Relaxed structures from a DFT study of a vacancy of Zr in HfZrO4 (Pc)

They can include metastable forms and reference structures, such as a clean host or a free molecule. Learned potentials proposed many of the starting structures, and made any amorphous part.

A periodic cell (Hf24O96Zr23, charge -2), relaxed in HSE06:
143
Lattice="-5.2703 -10.0914 5.0721 -5.2277 5.0457 -10.1443 5.2845 -5.0457 -10.1443" pbc="T T T"
Zr -0.14 -1.206 -17.739
O -1.346 -4.872 -16.555
O -1.368 0.185 -16.473
O -0.673 -2.193 -15.933
Hf -2.354 -6.144 -15.247
Hf -2.392 -1.193 -15.196
Hf 0.211 -3.919 -15.147
O -1.341 -4.718 -14.076
O -3.779 -0.176 -13.959
O -3.814 -5.314 -13.937
O -1.15 0.194 -13.948
O -1.625 -7.448 -13.597
O -4.422 -7.904 -13.411
O -4.514 -2.905 -13.412
O 0.724 -2.833 -13.407
O -1.915 -2.121 -13.351
Zr -5.365 -6.222 -12.679
Zr -2.68 -3.93 -12.683
Zr 2.476 -3.911 -12.654
Zr -2.743 1.169 -12.688
Zr -2.763 -8.982 -12.65
Zr -0.125 -1.186 -12.649
O -4.007 -10.274 -11.408
O -1.368 -9.905 -11.383
O -4.014 -5.22 -11.413
O 1.401 -5.171 -11.358
O 3.956 -4.837 -11.413
O -4.006 -0.181 -11.425
O -1.389 0.202 -11.394
O -1.436 -4.765 -11.304
O -3.299 -7.888 -10.909
O -5.934 -7.235 -10.858
O -3.349 -2.82 -10.86
O 1.904 -2.784 -10.884
O -5.957 -2.203 -10.884
O -3.332 2.186 -10.891
O -0.678 -2.171 -10.836
O -0.695 -7.21 -10.404
Hf 2.796 -6.172 -10.193
Hf 0.197 -3.959 -10.212
Hf -5.041 1.178 -10.158
Hf -2.429 -11.292 -10.107
Hf -5.038 -8.913 -10.141
Hf 0.196 -8.887 -10.092
Hf -2.369 -6.196 -10.132
Hf -5.031 -3.87 -10.149
Hf -2.411 -1.196 -10.146
O -3.798 -10.259 -8.874
O 1.422 -5.259 -8.857
O -3.806 -5.213 -8.866
O -6.416 -4.872 -8.876
O 4.065 -4.855 -8.882
O -3.802 -0.168 -8.909
O -6.444 0.186 -8.925
O -1.159 0.17 -8.864
O -1.188 -9.903 -8.842
O -1.185 -4.823 -8.811
O -7.17 -2.188 -8.41
O -4.548 2.182 -8.372
O -1.887 -12.282 -8.341
O -4.541 -7.914 -8.344
O -7.168 -7.224 -8.337
O 3.333 -7.212 -8.337
O -4.531 -2.871 -8.346
O 0.734 -2.871 -8.344
O -1.934 -2.161 -8.299
O 0.699 -7.977 -8.209
O -1.999 -7.145 -8.144
Zr -5.395 -1.165 -7.664
Zr -0.141 -11.276 -7.59
Zr -2.768 -8.895 -7.568
Zr 2.492 -8.9 -7.612
Zr -5.377 -6.226 -7.614
Zr -0.171 -6.244 -7.604
Zr -2.78 -3.866 -7.578
Zr 2.468 -3.879 -7.61
Zr -8.014 -3.83 -7.598
Zr -0.139 -1.214 -7.604
Zr -2.779 1.174 -7.592
O -4.042 -0.197 -6.375
O 1.257 -10.277 -6.324
O -4.031 -10.234 -6.322
O -1.39 -9.904 -6.31
O -9.26 -5.249 -6.33
O -4.036 -5.249 -6.309
O 1.223 -5.236 -6.332
O -6.66 -4.869 -6.331
O -1.411 -4.845 -6.286
O -1.398 0.199 -6.324
O -6.05 -2.213 -5.978
O -0.701 -12.267 -5.769
O 1.939 -7.914 -5.765
O -5.971 -7.244 -5.813
O 1.924 -2.857 -5.795
O -8.607 -2.844 -5.815
O -0.717 -2.203 -5.795
O -3.345 2.224 -5.843
O -3.335 -7.893 -5.737
O -0.709 -7.209 -5.712
O -3.419 -2.84 -5.748
Hf 0.214 -13.956 -5.076
Hf -2.447 -11.27 -5.055
Hf -5.077 -8.907 -5.056
Hf 0.199 -8.915 -5.066
Hf -7.697 -6.249 -5.069
Hf 0.185 -3.882 -5.076
Hf -5.196 -3.834 -5.114
Hf -2.472 -1.159 -5.077
Hf -2.46 -6.184 -5.036
O -3.679 -0.004 -3.934
O -3.814 -10.256 -3.79
O -1.191 -9.887 -3.785
O -9.092 -5.252 -3.802
O -6.469 -4.972 -3.818
O -3.829 -4.968 -3.771
O -1.156 -4.877 -3.777
O -1.125 0.119 -3.803
O -5.477 -2.625 -3.403
O -1.896 -12.278 -3.257
O -4.532 -7.858 -3.28
O -7.175 -7.265 -3.273
O 0.689 -2.868 -3.276
O -2.048 -2.183 -3.258
O -1.959 -7.177 -3.219
Zr -2.773 -8.909 -2.525
Zr -0.11 -6.274 -2.54
Zr -5.407 -6.22 -2.506
Zr -0.132 -1.178 -2.526
Zr -2.669 -3.882 -2.417
O -4.042 -10.285 -1.258
O -1.411 -9.915 -1.259
O -4.007 -5.25 -1.266
O -1.369 -4.888 -1.261
O -0.763 -2.225 -0.779
O -3.357 -7.922 -0.726
O -5.967 -7.234 -0.719
O -3.347 -2.887 -0.699
Hf -2.446 -11.269 0.006
Hf -5.088 -8.935 0.009
Hf -2.471 -6.239 -0.012
O -3.799 -10.257 1.271
O -3.832 -5.245 1.277
O -4.564 -7.916 1.808

A periodic cell (Hf24O96Zr23, charge -4), relaxed in HSE06:
143
Lattice="-5.2703 -10.0914 5.0721 -5.2277 5.0457 -10.1443 5.2845 -5.0457 -10.1443" pbc="T T T"
Zr -0.123 -1.193 -17.734
O -1.333 -4.892 -16.533
O -1.372 0.187 -16.473
O -3.277 -2.877 -15.888
O -0.669 -2.19 -15.914
Hf -2.354 -6.217 -15.151
Hf -2.396 -1.193 -15.195
Hf 0.204 -3.927 -15.15
O -1.355 -4.676 -14.065
O -3.795 -0.175 -13.962
O -3.862 -5.291 -13.941
O -1.158 0.199 -13.948
O -1.988 -7.336 -13.535
O -4.597 -7.96 -13.372
O -4.517 -2.884 -13.401
O 0.714 -2.839 -13.397
O -1.927 -2.102 -13.335
Zr -2.733 -8.878 -12.682
Zr -5.384 -6.234 -12.683
Zr -2.703 -3.921 -12.691
Zr 2.487 -3.903 -12.658
Zr -0.13 -1.188 -12.653
Zr -2.745 1.177 -12.686
O -4.023 -10.278 -11.39
O -1.365 -9.889 -11.394
O -4.02 -5.22 -11.422
O 1.41 -5.175 -11.359
O 3.956 -4.83 -11.415
O -4.002 -0.181 -11.427
O -1.385 0.206 -11.391
O -1.437 -4.754 -11.316
O -3.31 -7.884 -10.864
O 1.9 -2.79 -10.881
O -5.955 -2.197 -10.883
O -3.32 2.189 -10.881
O -5.942 -7.228 -10.843
O -3.343 -2.829 -10.841
O -0.676 -2.166 -10.835
O -0.685 -7.2 -10.389
Hf 2.804 -6.189 -10.186
Hf 0.197 -3.965 -10.224
Hf -5.038 -3.868 -10.156
Hf -5.065 1.173 -10.172
Hf -2.429 -11.266 -10.135
Hf -5.036 -8.91 -10.142
Hf 0.211 -8.887 -10.1
Hf -2.368 -6.189 -10.149
Hf -2.419 -1.189 -10.147
O -3.803 -10.258 -8.871
O 1.416 -5.265 -8.861
O -3.813 -5.223 -8.882
O -6.416 -4.867 -8.884
O 4.045 -4.871 -8.885
O -3.815 -0.172 -8.904
O -6.439 0.185 -8.908
O -1.182 0.172 -8.866
O -1.188 -9.894 -8.849
O -1.187 -4.83 -8.835
O -7.16 -2.181 -8.381
O -4.551 2.181 -8.361
O -1.904 -12.261 -8.336
O -4.555 -7.917 -8.317
O -7.164 -7.217 -8.328
O 3.331 -7.215 -8.298
O -4.533 -2.873 -8.348
O 0.714 -2.89 -8.335
O -1.924 -2.16 -8.316
O 0.707 -7.986 -8.202
O -2.007 -7.14 -8.135
Zr -0.139 -11.272 -7.591
Zr -2.777 -8.897 -7.576
Zr 2.502 -8.921 -7.585
Zr -0.161 -6.252 -7.623
Zr -5.383 -6.202 -7.596
Zr -2.769 -3.872 -7.605
Zr 2.465 -3.883 -7.614
Zr -8.008 -3.837 -7.586
Zr -5.397 -1.178 -7.628
Zr -0.14 -1.214 -7.608
Zr -2.787 1.182 -7.594
O -4.029 -0.197 -6.367
O 1.234 -10.268 -6.325
O -4.036 -10.244 -6.323
O -1.402 -9.904 -6.316
O -9.255 -5.242 -6.326
O -4.014 -5.218 -6.326
O 1.23 -5.245 -6.334
O -6.67 -4.888 -6.348
O -1.381 -4.849 -6.321
O -1.398 0.194 -6.324
O -5.977 -2.222 -5.865
O -0.714 -12.267 -5.768
O -5.953 -7.237 -5.788
O 1.934 -2.868 -5.791
O -8.631 -2.839 -5.834
O -3.311 -2.843 -5.814
O -0.678 -2.188 -5.795
O -3.344 2.227 -5.842
O -3.336 -7.92 -5.727
O -0.678 -7.225 -5.741
Hf 0.197 -13.964 -5.07
Hf -2.456 -11.268 -5.064
Hf 0.2 -8.926 -5.055
Hf -7.693 -6.217 -5.07
Hf -2.432 -6.219 -5.076
Hf 0.184 -3.887 -5.078
Hf -5.086 -8.915 -5.048
Hf -5.043 -3.809 -4.994
Hf -2.442 -1.16 -5.05
O -3.672 -0.003 -3.929
O -3.833 -10.285 -3.797
O -1.214 -9.9 -3.794
O -3.819 -5.34 -3.803
O -9.082 -5.231 -3.81
O -6.442 -4.915 -3.817
O -1.194 -4.868 -3.813
O -1.114 0.163 -3.803
O -7.177 -7.244 -3.27
O -1.922 -7.233 -3.251
O -4.463 -2.981 -3.312
O 0.723 -2.871 -3.277
O -1.889 -2.153 -3.255
O -1.952 -12.264 -3.249
O -4.574 -7.954 -3.218
Zr -2.785 -8.914 -2.531
Zr -5.397 -6.221 -2.532
Zr -0.154 -6.236 -2.542
Zr -2.86 -3.811 -2.541
Zr -0.124 -1.179 -2.532
O -4.036 -10.289 -1.254
O -1.418 -9.914 -1.258
O -4.025 -5.249 -1.263
O -1.38 -4.87 -1.272
O -3.34 -7.907 -0.723
O -5.972 -7.228 -0.708
O -0.717 -2.178 -0.726
O -3.311 -2.904 -0.644
Hf -2.448 -11.27 0.008
Hf -5.077 -8.914 0.001
Hf -2.455 -6.198 -0.027
O -3.797 -10.256 1.273
O -3.828 -5.248 1.278
O -4.567 -7.908 1.802

A periodic cell (Hf24O96Zr23, charge -2), relaxed in DD-r2SCAN (20.5% exact exchange):
143
Lattice="-5.2573 -10.0683 5.0593 -5.2122 5.0342 -10.1186 5.2723 -5.0342 -10.1186" pbc="T T T"
Zr -0.137 -1.201 -17.694
O -1.333 -4.857 -16.51
O -1.355 0.191 -16.433
O -0.668 -2.182 -15.881
Hf -2.344 -6.13 -15.206
Hf -2.387 -1.186 -15.161
Hf 0.211 -3.912 -15.112
O -1.337 -4.703 -14.041
O -3.806 -5.308 -13.904
O -3.78 -0.183 -13.929
O -1.156 0.202 -13.918
O -1.611 -7.419 -13.546
O -4.417 -7.893 -13.366
O -4.513 -2.91 -13.366
O 0.714 -2.836 -13.364
O -1.919 -2.106 -13.31
Zr -2.673 -3.919 -12.651
Zr -2.737 1.166 -12.659
Zr -2.752 -8.96 -12.622
Zr -5.352 -6.205 -12.647
Zr 2.469 -3.905 -12.625
Zr -0.125 -1.182 -12.62
O -3.987 -10.252 -11.379
O -1.355 -9.869 -11.352
O -3.999 -5.21 -11.383
O 3.95 -4.822 -11.384
O -3.99 -0.184 -11.398
O -1.379 0.205 -11.367
O 1.397 -5.166 -11.334
O -1.428 -4.759 -11.281
O -3.282 -7.871 -10.867
O -3.321 2.178 -10.852
O -5.915 -7.213 -10.817
O -3.338 -2.818 -10.819
O 1.902 -2.785 -10.843
O -5.94 -2.191 -10.844
O -0.676 -2.165 -10.799
O -0.677 -7.171 -10.333
Hf 2.787 -6.156 -10.167
Hf 0.194 -3.954 -10.189
Hf -2.424 -11.262 -10.084
Hf -5.026 -8.894 -10.116
Hf 0.192 -8.866 -10.063
Hf -2.368 -6.175 -10.105
Hf -5.023 -3.862 -10.125
Hf -2.407 -1.189 -10.122
Hf -5.03 1.174 -10.135
O -3.799 -10.242 -8.855
O -6.411 -4.851 -8.856
O 4.047 -4.836 -8.863
O -3.802 -0.173 -8.892
O -6.437 0.195 -8.906
O -1.197 -9.87 -8.823
O 1.409 -5.253 -8.841
O -3.807 -5.207 -8.848
O -1.195 -4.798 -8.794
O -1.167 0.179 -8.845
O -7.162 -2.17 -8.379
O -1.892 -12.242 -8.312
O -4.54 -7.907 -8.313
O -7.159 -7.195 -8.306
O 3.314 -7.184 -8.305
O -4.529 -2.874 -8.315
O 0.721 -2.874 -8.314
O -1.94 -2.142 -8.268
O -4.545 2.168 -8.344
O 0.687 -7.975 -8.166
O -2.011 -7.113 -8.108
Zr -0.142 -11.247 -7.572
Zr 2.487 -8.882 -7.592
Zr -5.366 -6.21 -7.596
Zr -0.174 -6.229 -7.593
Zr -2.773 -3.856 -7.56
Zr 2.46 -3.871 -7.593
Zr -7.992 -3.823 -7.579
Zr -5.382 -1.161 -7.648
Zr -0.14 -1.209 -7.585
Zr -2.772 1.171 -7.575
Zr -2.763 -8.875 -7.549
O -4.024 -0.2 -6.361
O 1.262 -10.259 -6.308
O -4.014 -10.216 -6.305
O -1.38 -9.878 -6.295
O -9.231 -5.239 -6.315
O -4.021 -5.237 -6.292
O 1.226 -5.23 -6.319
O -6.638 -4.856 -6.316
O -1.401 -4.831 -6.273
O -1.388 0.204 -6.308
O -6.031 -2.205 -5.954
O -5.955 -7.224 -5.785
O 1.92 -2.855 -5.769
O -8.58 -2.843 -5.784
O -0.714 -2.193 -5.768
O -3.336 2.217 -5.818
O -0.697 -12.234 -5.742
O -3.325 -7.879 -5.708
O 1.938 -7.901 -5.734
O -0.705 -7.188 -5.685
O -3.407 -2.837 -5.72
Hf 0.21 -13.925 -5.064
Hf 0.198 -8.896 -5.055
Hf -7.681 -6.232 -5.058
Hf 0.182 -3.876 -5.066
Hf -5.182 -3.824 -5.099
Hf -2.468 -1.153 -5.065
Hf -2.443 -11.242 -5.043
Hf -5.067 -8.89 -5.044
Hf -2.455 -6.168 -5.026
O -3.679 -0.011 -3.927
O -3.815 -10.24 -3.783
O -1.198 -9.858 -3.78
O -9.077 -5.245 -3.796
O -3.831 -4.967 -3.763
O -6.462 -4.949 -3.812
O -1.166 -4.855 -3.773
O -1.132 0.129 -3.796
O -5.448 -2.622 -3.381
O -4.532 -7.852 -3.261
O -7.167 -7.233 -3.254
O 0.678 -2.871 -3.259
O -1.902 -12.239 -3.239
O -1.966 -7.148 -3.202
O -2.048 -2.165 -3.239
Zr -2.769 -8.888 -2.521
Zr -0.114 -6.256 -2.537
Zr -5.393 -6.201 -2.502
Zr -0.135 -1.173 -2.523
Zr -2.67 -3.87 -2.414
O -4.027 -10.263 -1.254
O -1.405 -9.887 -1.256
O -3.994 -5.238 -1.262
O -1.364 -4.871 -1.261
O -0.76 -2.214 -0.765
O -3.349 -7.905 -0.713
O -5.951 -7.209 -0.705
O -3.337 -2.885 -0.68
Hf -2.445 -11.24 0.005
Hf -5.079 -8.914 0.009
Hf -2.469 -6.22 -0.014
O -3.801 -10.239 1.265
O -3.835 -5.237 1.268
O -4.563 -7.906 1.815

A periodic cell (Hf24O96Zr23, charge -4), relaxed in DD-r2SCAN (20.5% exact exchange):
143
Lattice="-5.2573 -10.0683 5.0593 -5.2122 5.0342 -10.1186 5.2723 -5.0342 -10.1186" pbc="T T T"
Zr -0.116 -1.187 -17.691
O -1.315 -4.875 -16.489
O -1.355 0.193 -16.433
O -0.66 -2.179 -15.863
O -3.26 -2.876 -15.834
Hf -2.388 -1.187 -15.161
Hf -2.343 -6.2 -15.112
Hf 0.207 -3.919 -15.114
O -1.351 -4.658 -14.034
O -3.856 -5.283 -13.911
O -3.791 -0.181 -13.933
O -1.161 0.206 -13.919
O -1.986 -7.296 -13.48
O -4.512 -2.887 -13.357
O 0.709 -2.842 -13.354
O -4.588 -7.952 -13.327
O -1.928 -2.087 -13.294
Zr -2.72 -8.856 -12.653
Zr -5.367 -6.217 -12.653
Zr -2.694 -3.911 -12.66
Zr -2.735 1.173 -12.657
Zr 2.483 -3.897 -12.629
Zr -0.127 -1.183 -12.624
O -3.999 -10.254 -11.363
O -1.347 -9.855 -11.363
O -4.002 -5.211 -11.393
O 3.953 -4.816 -11.387
O -3.981 -0.185 -11.4
O -1.371 0.209 -11.365
O 1.409 -5.172 -11.336
O -1.424 -4.748 -11.295
O -3.288 -7.87 -10.82
O -5.919 -7.206 -10.802
O -3.329 -2.828 -10.801
O 1.901 -2.792 -10.84
O -5.934 -2.186 -10.845
O -0.671 -2.16 -10.798
O -3.306 2.181 -10.843
O -0.662 -7.16 -10.312
Hf 2.798 -6.175 -10.161
Hf 0.197 -3.961 -10.203
Hf -2.421 -11.236 -10.11
Hf -5.022 -8.891 -10.119
Hf 0.211 -8.866 -10.072
Hf -2.364 -6.168 -10.124
Hf -5.026 -3.861 -10.132
Hf -2.411 -1.184 -10.124
Hf -5.05 1.168 -10.149
O -3.8 -10.243 -8.852
O -3.81 -5.218 -8.866
O 4.029 -4.852 -8.868
O -6.407 -4.847 -8.864
O -3.811 -0.179 -8.887
O -6.428 0.192 -8.889
O -1.193 -9.862 -8.83
O 1.406 -5.259 -8.847
O -1.194 -4.805 -8.819
O -1.186 0.18 -8.848
O -7.148 -2.164 -8.352
O -1.904 -12.223 -8.307
O -4.552 -7.911 -8.286
O -7.152 -7.189 -8.297
O 3.316 -7.186 -8.267
O -4.528 -2.877 -8.318
O 0.705 -2.893 -8.306
O -1.927 -2.142 -8.285
O -4.545 2.166 -8.332
O 0.699 -7.986 -8.159
O -2.017 -7.108 -8.097
Zr -0.136 -11.243 -7.573
Zr -2.768 -8.878 -7.557
Zr 2.501 -8.902 -7.566
Zr -5.367 -6.187 -7.578
Zr -0.162 -6.239 -7.616
Zr -2.759 -3.863 -7.588
Zr 2.46 -3.877 -7.598
Zr -7.983 -3.829 -7.568
Zr -5.38 -1.174 -7.612
Zr -0.137 -1.209 -7.59
Zr -2.777 1.177 -7.578
O -4.007 -0.201 -6.354
O 1.244 -10.252 -6.309
O -4.015 -10.226 -6.308
O -1.388 -9.878 -6.301
O -9.222 -5.232 -6.312
O -3.995 -5.209 -6.313
O 1.236 -5.24 -6.324
O -6.642 -4.872 -6.329
O -1.367 -4.834 -6.31
O -1.384 0.199 -6.309
O -5.934 -7.216 -5.761
O 1.934 -2.866 -5.765
O -8.601 -2.838 -5.803
O -3.298 -2.842 -5.784
O -5.959 -2.215 -5.843
O -0.672 -2.179 -5.768
O -3.332 2.22 -5.817
O -0.707 -12.235 -5.741
O -3.323 -7.908 -5.699
O -0.672 -7.204 -5.716
Hf 0.197 -13.934 -5.058
Hf -2.45 -11.24 -5.052
Hf -7.673 -6.2 -5.058
Hf -2.425 -6.202 -5.069
Hf 0.183 -3.881 -5.07
Hf -5.072 -8.897 -5.036
Hf 0.201 -8.907 -5.046
Hf -5.031 -3.802 -4.982
Hf -2.435 -1.154 -5.039
O -3.669 -0.011 -3.922
O -3.831 -10.267 -3.792
O -1.218 -9.87 -3.789
O -3.816 -5.332 -3.801
O -9.066 -5.226 -3.804
O -6.435 -4.893 -3.809
O -1.2 -4.848 -3.809
O -1.118 0.171 -3.797
O -7.165 -7.214 -3.252
O -4.467 -2.984 -3.29
O 0.713 -2.875 -3.26
O -1.953 -12.224 -3.231
O -4.57 -7.944 -3.201
O -1.925 -7.204 -3.235
O -1.893 -2.137 -3.237
Zr -2.777 -8.893 -2.527
Zr -5.382 -6.203 -2.526
Zr -0.153 -6.219 -2.54
Zr -2.85 -3.804 -2.536
Zr -0.123 -1.174 -2.528
O -4.018 -10.269 -1.251
O -1.408 -9.887 -1.256
O -4.005 -5.24 -1.261
O -1.37 -4.854 -1.271
O -3.329 -7.892 -0.71
O -5.953 -7.204 -0.694
O -0.712 -2.169 -0.714
O -3.298 -2.904 -0.627
Hf -2.444 -11.242 0.007
Hf -5.064 -8.894 0
Hf -2.45 -6.18 -0.03
O -3.795 -10.238 1.266
O -3.828 -5.241 1.268
O -4.561 -7.9 1.808

A periodic cell (Hf24O96Zr23, charge -2), relaxed in r2SCAN:
143
Lattice="-5.2808 -10.1022 5.078 -5.2348 5.0511 -10.1561 5.2962 -5.0511 -10.1561" pbc="T T T"
Zr -0.136 -1.205 -17.762
O -1.341 -4.869 -16.571
O -1.364 0.193 -16.489
O -0.669 -2.192 -15.937
Hf -2.352 -6.147 -15.268
Hf 0.213 -3.927 -15.17
Hf -2.395 -1.191 -15.218
O -1.335 -4.72 -14.093
O -3.816 -5.331 -13.954
O -3.791 -0.185 -13.98
O -1.156 0.204 -13.967
O -1.622 -7.44 -13.598
O -4.437 -7.921 -13.417
O -4.534 -2.921 -13.417
O 0.713 -2.85 -13.413
O -1.93 -2.114 -13.362
Zr -2.763 -8.991 -12.669
Zr -5.373 -6.226 -12.695
Zr -2.682 -3.935 -12.701
Zr 2.482 -3.919 -12.674
Zr -0.124 -1.186 -12.669
Zr -2.746 1.17 -12.707
O -4.008 -10.288 -11.417
O -1.364 -9.905 -11.389
O -4.018 -5.227 -11.422
O 1.399 -5.188 -11.376
O 3.964 -4.837 -11.422
O -4.01 -0.185 -11.437
O -1.388 0.206 -11.405
O -1.431 -4.777 -11.324
O -3.3 -7.894 -10.906
O -5.942 -7.24 -10.855
O -3.351 -2.826 -10.856
O 1.91 -2.793 -10.88
O -5.966 -2.201 -10.883
O -3.335 2.188 -10.889
O -0.678 -2.176 -10.837
O -0.688 -7.207 -10.393
Hf -5.047 -8.923 -10.156
Hf 2.802 -6.175 -10.206
Hf 0.197 -3.968 -10.229
Hf -5.043 -3.875 -10.164
Hf -2.415 -1.195 -10.161
Hf -5.05 1.179 -10.175
Hf -2.433 -11.301 -10.123
Hf 0.194 -8.898 -10.103
Hf -2.376 -6.199 -10.146
O -3.811 -10.28 -8.886
O -1.197 -9.902 -8.853
O 1.42 -5.272 -8.873
O -3.818 -5.228 -8.88
O -6.433 -4.864 -8.887
O 4.07 -4.848 -8.894
O -3.813 -0.176 -8.924
O -6.462 0.2 -8.941
O -1.165 0.182 -8.876
O -1.193 -4.815 -8.828
O -7.198 -2.173 -8.412
O -4.57 2.172 -8.374
O -1.905 -12.282 -8.341
O -4.562 -7.934 -8.344
O -7.193 -7.217 -8.337
O 3.325 -7.204 -8.336
O -4.553 -2.885 -8.348
O 0.722 -2.886 -8.345
O -1.95 -2.149 -8.3
O 0.687 -7.999 -8.203
O -2.018 -7.139 -8.145
Zr -5.405 -1.163 -7.681
Zr -0.142 -11.285 -7.601
Zr -2.773 -8.906 -7.579
Zr 2.498 -8.91 -7.626
Zr -5.387 -6.23 -7.625
Zr -0.172 -6.249 -7.62
Zr -2.786 -3.87 -7.59
Zr 2.473 -3.884 -7.623
Zr -8.027 -3.834 -7.609
Zr -0.138 -1.214 -7.614
Zr -2.783 1.174 -7.605
O -4.047 -0.201 -6.381
O -4.035 -10.251 -6.325
O 1.264 -10.292 -6.328
O -1.39 -9.91 -6.313
O -9.274 -5.257 -6.335
O -4.042 -5.255 -6.311
O 1.228 -5.247 -6.339
O -6.67 -4.87 -6.335
O -1.41 -4.847 -6.294
O -1.399 0.204 -6.327
O -6.059 -2.212 -5.977
O -0.7 -12.278 -5.76
O 1.944 -7.923 -5.756
O -5.981 -7.251 -5.804
O 1.928 -2.86 -5.788
O -8.619 -2.848 -5.804
O -0.718 -2.203 -5.787
O -3.35 2.227 -5.837
O -3.34 -7.902 -5.728
O -0.711 -7.216 -5.705
O -3.423 -2.844 -5.741
Hf 0.214 -13.972 -5.085
Hf -2.452 -11.281 -5.063
Hf -5.087 -8.92 -5.065
Hf 0.199 -8.924 -5.076
Hf -7.713 -6.252 -5.078
Hf 0.183 -3.888 -5.086
Hf -5.206 -3.834 -5.119
Hf -2.481 -1.159 -5.085
Hf -2.467 -6.187 -5.045
O -3.696 -0.015 -3.94
O -3.826 -10.277 -3.796
O -1.196 -9.888 -3.792
O -9.113 -5.266 -3.809
O -6.486 -4.965 -3.824
O -3.844 -4.984 -3.777
O -1.166 -4.869 -3.787
O -1.135 0.133 -3.808
O -5.458 -2.625 -3.395
O -1.912 -12.277 -3.25
O -4.556 -7.881 -3.274
O -7.203 -7.256 -3.266
O 0.677 -2.883 -3.271
O -2.062 -2.168 -3.252
O -1.979 -7.17 -3.214
Zr -2.78 -8.919 -2.531
Zr -0.113 -6.277 -2.55
Zr -5.416 -6.223 -2.513
Zr -0.134 -1.177 -2.533
Zr -2.684 -3.881 -2.423
O -4.048 -10.298 -1.255
O -1.413 -9.92 -1.256
O -4.015 -5.255 -1.263
O -1.373 -4.887 -1.264
O -0.764 -2.223 -0.765
O -3.364 -7.929 -0.713
O -5.978 -7.237 -0.705
O -3.354 -2.89 -0.68
Hf -2.454 -11.278 0.004
Hf -5.101 -8.944 0.007
Hf -2.479 -6.241 -0.018
O -3.814 -10.276 1.271
O -3.848 -5.258 1.273
O -4.588 -7.936 1.822
